Relaxed structures: Cu(001) on Mo2N(001) (anti-anatase structure)

The metal film is strained to fit the substrate, and the learned potential PET-MAD placed it. DFT then relaxed the substrate's upper half and the film's two nearest planes, with the rest of the film rigid.

The interface (52 Cu, 60 Mo and 30 N atoms), relaxed in r2SCAN+rVV10:
142
Lattice="4.2477 8.4955 0 -8.4955 4.2477 0 0 0 28.5398" pbc="T T F"
N -0.001 2.123 5.5
N -4.248 6.371 5.5
N -0.001 6.371 5.5
N -4.248 10.618 5.5
N -0.001 10.618 5.5
Mo -8.483 4.249 5.77
Mo -4.236 4.249 5.77
Mo 0.012 4.249 5.77
Mo -4.236 8.496 5.77
Mo 0.012 8.496 5.77
Mo -2.124 2.125 5.861
Mo -6.372 6.373 5.861
Mo -2.124 6.373 5.861
Mo 2.123 6.373 5.861
Mo -2.124 10.621 5.861
Mo -6.368 4.246 7.546
Mo -2.121 4.246 7.546
Mo -6.368 8.494 7.546
Mo -2.121 8.494 7.546
Mo 2.127 8.494 7.546
Mo -0.007 2.123 7.66
Mo -4.254 6.371 7.66
Mo -0.007 6.371 7.66
Mo -4.254 10.619 7.66
Mo -0.007 10.619 7.66
N -0.001 -0.001 7.765
N -4.248 4.247 7.765
N -0.001 4.247 7.765
N -4.248 8.495 7.765
N -0.001 8.495 7.765
Mo -2.124 2.124 9.612
Mo -6.372 6.372 9.612
Mo -2.124 6.372 9.612
Mo 2.124 6.372 9.612
Mo -2.124 10.619 9.612
N -6.372 4.248 9.722
N -2.124 4.248 9.722
N 2.124 4.248 9.722
N -2.124 8.495 9.722
N 2.124 8.495 9.722
Mo 0 0 9.832
Mo -4.248 4.248 9.832
Mo 0 4.248 9.832
Mo -4.248 8.495 9.832
Mo 0 8.495 9.832
Mo 0.001 2.129 11.496
Mo -4.25 6.37 11.498
Mo 0.003 6.383 11.493
Mo -4.249 10.621 11.47
Mo -0.004 10.612 11.491
N -2.124 2.12 11.712
N -6.373 6.367 11.718
N -2.126 6.363 11.711
N 2.124 6.364 11.723
N -2.126 10.615 11.723
Mo -6.363 4.245 11.789
Mo -2.121 4.243 11.8
Mo 2.12 4.243 11.789
Mo -2.112 8.493 11.792
Mo 2.115 8.49 11.792
N -4.248 10.616 13.526
N 0.001 2.128 13.579
N -4.25 6.362 13.583
N 0.011 6.37 13.572
Mo -0.001 8.493 13.611
N -0.01 10.615 13.569
Mo -4.242 4.24 13.689
Mo -0.011 4.246 13.692
Mo -4.233 8.503 13.659
Mo 4.234 8.483 13.651
Mo -2.153 2.11 13.829
Mo -2.096 6.376 13.827
Mo 2.14 6.342 13.855
Mo -6.372 6.37 13.856
Mo -2.139 10.642 13.852
Mo 2.059 8.501 15.549
Mo -0.128 2.063 15.646
Mo -4.278 2.243 15.648
Mo -6.412 4.335 15.58
Mo -2.129 4.252 15.647
Mo 0.025 6.235 15.65
Mo -4.12 6.431 15.649
Mo -6.332 8.42 15.578
Mo -2.053 8.487 15.551
Mo -4.239 10.616 15.628
N -4.202 8.527 15.735
N 0.003 8.488 15.685
N 4.205 8.46 15.722
N 0.029 4.167 15.789
N -4.279 4.317 15.784
Cu -2.432 2.301 17.57
Cu -1.851 6.204 17.564
Cu -0.286 3.831 17.756
Cu -4.017 4.669 17.752
Cu -6.283 3.252 17.879
Cu 1.971 5.251 17.877
Cu -7.422 5.684 17.875
Cu -5.387 7.053 17.859
Cu 0.695 7.423 17.861
Cu -3.079 8.377 17.908
Cu 3.011 8.624 17.93
Cu -0.765 9.587 17.865
Cu -4.285 10.626 18.142
Cu -4.362 2.906 19.441
Cu -2.153 4.253 19.37
Cu 0.054 5.6 19.44
Cu -0.81 2.02 19.463
Cu 1.401 3.329 19.505
Cu -5.704 5.172 19.505
Cu -3.496 6.486 19.453
Cu -1.2 7.8 19.478
Cu 1.131 9.203 19.481
Cu 2.38 6.915 19.599
Cu -4.824 8.773 19.57
Cu -2.452 10.082 19.597
Cu -3.733 12.468 19.578
Cu -2.645 2.455 21.174
Cu -6.24 3.435 21.174
Cu -0.358 3.762 21.174
Cu -3.952 4.742 21.174
Cu 1.929 5.069 21.174
Cu -7.547 5.722 21.174
Cu -1.665 6.049 21.174
Cu -5.259 7.029 21.174
Cu 0.622 7.356 21.174
Cu -2.972 8.336 21.174
Cu 2.909 8.663 21.174
Cu -0.685 9.643 21.174
Cu -4.279 10.623 21.174
Cu -0.848 1.964 22.954
Cu -4.442 2.945 22.954
Cu 1.439 3.271 22.954
Cu -2.155 4.252 22.954
Cu -5.749 5.232 22.954
Cu 0.132 5.559 22.954
Cu -3.462 6.539 22.954
Cu 2.419 6.866 22.954
Cu -1.175 7.846 22.954
Cu -4.769 8.826 22.954
Cu 1.112 9.153 22.954
Cu -2.482 10.133 22.954
Cu -3.789 12.42 22.954

The substrate's slab alone (60 Mo and 30 N atoms), relaxed in r2SCAN+rVV10:
90
Lattice="4.2477 8.4955 0 -8.4955 4.2477 0 0 0 28.5398" pbc="T T F"
N -0.001 2.123 5.5
N -4.248 6.371 5.5
N -0.001 6.371 5.5
N -4.248 10.618 5.5
N -0.001 10.618 5.5
Mo -8.483 4.249 5.77
Mo -4.236 4.249 5.77
Mo 0.012 4.249 5.77
Mo -4.236 8.496 5.77
Mo 0.012 8.496 5.77
Mo -2.124 2.125 5.861
Mo -6.372 6.373 5.861
Mo -2.124 6.373 5.861
Mo 2.123 6.373 5.861
Mo -2.124 10.621 5.861
Mo -6.368 4.246 7.546
Mo -2.121 4.246 7.546
Mo -6.368 8.494 7.546
Mo -2.121 8.494 7.546
Mo 2.127 8.494 7.546
Mo -0.007 2.123 7.66
Mo -4.254 6.371 7.66
Mo -0.007 6.371 7.66
Mo -4.254 10.619 7.66
Mo -0.007 10.619 7.66
N -0.001 -0.001 7.765
N -4.248 4.247 7.765
N -0.001 4.247 7.765
N -4.248 8.495 7.765
N -0.001 8.495 7.765
Mo -2.124 2.124 9.612
Mo -6.372 6.372 9.612
Mo -2.124 6.372 9.612
Mo 2.124 6.372 9.612
Mo -2.124 10.619 9.612
N -6.372 4.248 9.722
N -2.124 4.248 9.722
N 2.124 4.248 9.722
N -2.124 8.495 9.722
N 2.124 8.495 9.722
Mo 0 0 9.832
Mo -4.248 4.248 9.832
Mo 0 4.248 9.832
Mo -4.248 8.495 9.832
Mo 0 8.495 9.832
Mo -4.249 2.125 11.476
Mo -0.002 2.126 11.476
Mo -4.249 6.373 11.475
Mo -0.002 6.373 11.476
Mo -4.25 10.621 11.476
N -2.124 2.12 11.72
N -6.372 6.368 11.719
N -2.124 6.368 11.72
N 2.123 6.368 11.72
N -2.125 10.616 11.72
Mo -6.374 4.245 11.781
Mo -2.126 4.245 11.781
Mo 2.121 4.245 11.781
Mo -2.127 8.493 11.781
Mo 2.122 8.493 11.781
N -0.008 2.122 13.58
N -4.255 6.369 13.579
N -0.008 6.37 13.58
N -4.255 10.617 13.58
N -0.007 10.617 13.58
Mo -4.25 4.245 13.72
Mo -0.003 4.246 13.719
Mo -4.25 8.493 13.719
Mo -0.003 8.493 13.72
Mo 4.245 8.494 13.719
Mo -2.128 2.123 13.859
Mo -6.376 6.369 13.853
Mo -2.129 6.368 13.858
Mo 2.12 6.371 13.856
Mo -2.129 10.615 13.855
Mo 2.119 4.25 15.514
Mo -6.377 4.252 15.514
Mo -2.129 4.251 15.513
Mo -2.129 8.499 15.514
Mo 2.119 8.499 15.513
Mo 0.015 2.125 15.594
Mo -4.254 6.368 15.594
Mo 0.009 6.371 15.594
Mo -4.242 10.618 15.594
Mo -0.005 10.616 15.594
N -4.254 4.243 15.88
N -0.008 4.247 15.88
N -4.254 8.492 15.878
N -0.007 8.492 15.881
N 4.24 8.494 15.878

The strained film alone (52 Cu atoms), relaxed in r2SCAN+rVV10:
52
Lattice="4.2477 8.4955 0 -8.4955 4.2477 0 0 0 28.5398" pbc="T T F"
Cu -2.809 2.544 18.419
Cu -6.403 3.524 18.419
Cu -0.522 3.851 18.419
Cu -4.116 4.831 18.419
Cu 1.765 5.158 18.419
Cu -7.71 5.811 18.419
Cu -1.829 6.138 18.419
Cu -5.423 7.118 18.419
Cu 0.458 7.445 18.419
Cu -3.136 8.425 18.419
Cu 2.746 8.752 18.419
Cu -0.849 9.732 18.419
Cu -4.443 10.713 18.419
Cu -1.012 2.054 20.026
Cu -4.606 3.034 20.026
Cu 1.275 3.361 20.026
Cu -2.319 4.341 20.026
Cu -5.913 5.321 20.026
Cu -0.032 5.648 20.026
Cu -3.626 6.628 20.026
Cu 2.256 6.955 20.026
Cu -1.339 7.935 20.026
Cu -4.933 8.915 20.026
Cu 0.949 9.242 20.026
Cu -2.646 10.223 20.026
Cu -3.953 12.51 20.026
Cu -2.808 2.545 21.705
Cu -6.402 3.525 21.705
Cu -0.521 3.852 21.705
Cu -4.115 4.832 21.705
Cu 1.767 5.159 21.705
Cu -7.709 5.812 21.705
Cu -1.828 6.139 21.705
Cu -5.422 7.119 21.705
Cu 0.46 7.446 21.705
Cu -3.135 8.426 21.705
Cu 2.747 8.753 21.705
Cu -0.847 9.733 21.705
Cu -4.442 10.713 21.705
Cu -1.011 2.054 23.485
Cu -4.605 3.035 23.485
Cu 1.276 3.361 23.485
Cu -2.318 4.342 23.485
Cu -5.912 5.322 23.485
Cu -0.031 5.649 23.485
Cu -3.625 6.629 23.485
Cu 2.257 6.956 23.485
Cu -1.338 7.936 23.485
Cu -4.932 8.916 23.485
Cu 0.95 9.243 23.485
Cu -2.645 10.223 23.485
Cu -3.952 12.51 23.485
